Relaxed surfaces of S3Pb2Na2 (R-3m)

Miller indices refer to the conventional cell with roughly a = 4.3 Å, c = 31.5 Å. A slab's termination, or an adsorbate's site, needn't be the most stable one. Unless it was free, the lattice is the bulk crystal's, which may come from another functional.

A (0001) slab (2 Na, 2 Pb and 3 S atoms), relaxed in r2SCAN+rVV10:
7
Lattice="4.3507 0 0 -2.1754 3.7678 0 0 0 23.4246" pbc="T T F"
Na 0 0 7.442
S 2.175 1.256 8.342
Pb 0 2.512 10.058
S 0 0 11.712
Pb 2.175 1.256 13.367
S 0 2.512 15.083
Na 0 0 15.983

A (01-15) slab (8 Na, 8 Pb and 12 S atoms), relaxed in r2SCAN+rVV10 with the first 12 atoms held:
28
Lattice="4.3507 0 0 2.1754 12.2532 0 0 0 26.5871" pbc="T T F"
S 4.351 0.303 11.237
Pb 4.351 10.45 11.442
S 2.175 8.391 11.676
Pb 4.351 6.332 11.909
S 2.175 4.226 12.115
Na 4.351 2.766 12.706
Na 2.175 12.086 13.881
S 4.351 10.626 14.472
Pb 2.175 8.519 14.678
S 4.351 6.46 14.911
Pb 2.175 4.401 15.145
S 4.351 2.295 15.35
Na 4.351 3.69 7.382
S 2.175 2.22 8.05
Pb 4.351 0.106 8.416
S 4.351 10.293 8.645
Pb 2.175 8.23 8.872
S 4.351 6.16 8.987
Na 2.175 4.657 9.477
Na 2.175 1.812 10.671
Na 2.175 0.786 15.916
Na 4.351 10.194 17.111
S 2.175 8.691 17.6
Pb 4.351 6.621 17.716
S 2.175 4.558 17.942
Pb 4.351 2.492 18.171
S 2.175 0.378 18.537
Na 2.175 11.161 19.205

A (01-12) slab (16 Na, 16 Pb and 24 S atoms), relaxed in r2SCAN+rVV10 with the first 24 atoms held:
56
Lattice="8.7014 0 0 0 10.8173 0 0 0 29.4793" pbc="T T F"
S 0 5.224 11.901
S 4.351 5.224 11.901
S 2.175 1.219 12.236
S 6.526 1.219 12.236
Na 2.175 4.008 12.902
Na 6.526 4.008 12.902
Pb 0 10.088 13.062
Pb 4.351 10.088 13.062
S 2.175 8.193 13.901
S 6.526 8.193 13.901
Pb 0 6.297 14.74
Pb 4.351 6.297 14.74
Na 2.175 1.56 14.9
Na 6.526 1.56 14.9
S 2.175 4.349 15.566
S 6.526 4.349 15.566
S 0 0.344 15.901
S 4.351 0.344 15.901
Na 0 3.133 16.567
Na 4.351 3.133 16.567
Pb 2.175 9.213 16.727
Pb 6.526 9.213 16.727
S 0 7.318 17.566
S 4.351 7.318 17.566
Na 2.126 3.312 7.514
Na 6.575 3.312 7.514
Pb 0 7.746 7.753
S 1.983 6.067 8.265
S 6.718 6.067 8.265
S 0 2.007 8.619
S 4.351 2.187 8.616
Na 4.351 5.157 9.112
Na 0 4.68 9.324
Pb 2.256 0.258 9.568
Pb 6.446 0.258 9.568
S 0 9.047 10.249
S 4.351 9.119 10.393
Pb 2.198 7.16 11.041
Pb 6.504 7.16 11.041
Na 4.351 2.559 11.235
Na 0 2.454 11.262
Na 0 0.793 18.49
Pb 2.083 5.336 18.488
Pb 6.618 5.336 18.488
Na 4.351 0.606 18.609
S 0 3.438 19.258
S 4.351 3.323 19.403
S 2.054 10.292 19.54
S 6.648 10.292 19.54
Pb 0 8.467 20.147
Pb 4.351 8.299 20.19
Na 2.076 2.144 20.44
Na 6.625 2.144 20.44
S 2.37 6.461 21.043
S 6.331 6.461 21.043
Pb 4.351 4.88 21.729

A (01-18) slab (8 Na, 8 Pb and 12 S atoms), relaxed in r2SCAN+rVV10 with the first 14 atoms held:
28
Lattice="4.3507 0 0 0 14.5485 0 0 0 23.991" pbc="T T F"
S 2.175 2.583 10.135
Na 0 1.028 10.387
Pb 0 4.682 10.403
S 2.175 6.742 10.633
Pb 0 8.802 10.863
Na 0 12.456 10.879
S 2.175 10.901 11.131
S 0 14.53 12.86
Pb 2.175 2.08 13.128
Na 2.175 12.975 13.112
S 0 4.14 13.358
Pb 2.175 6.199 13.588
Na 2.175 9.854 13.604
S 0 8.299 13.856
S 0 5.244 7.628
Na 2.175 3.757 7.655
Pb 2.175 7.227 7.884
S 0 9.31 8.112
Na 2.175 0.352 8.192
Pb 2.175 11.281 8.336
S 0 13.468 8.469
S 2.175 11.962 15.523
Pb 0 14.149 15.655
Na 0 10.53 15.799
S 2.175 1.571 15.879
Pb 0 3.655 16.107
Na 0 7.125 16.336
S 2.175 5.637 16.363
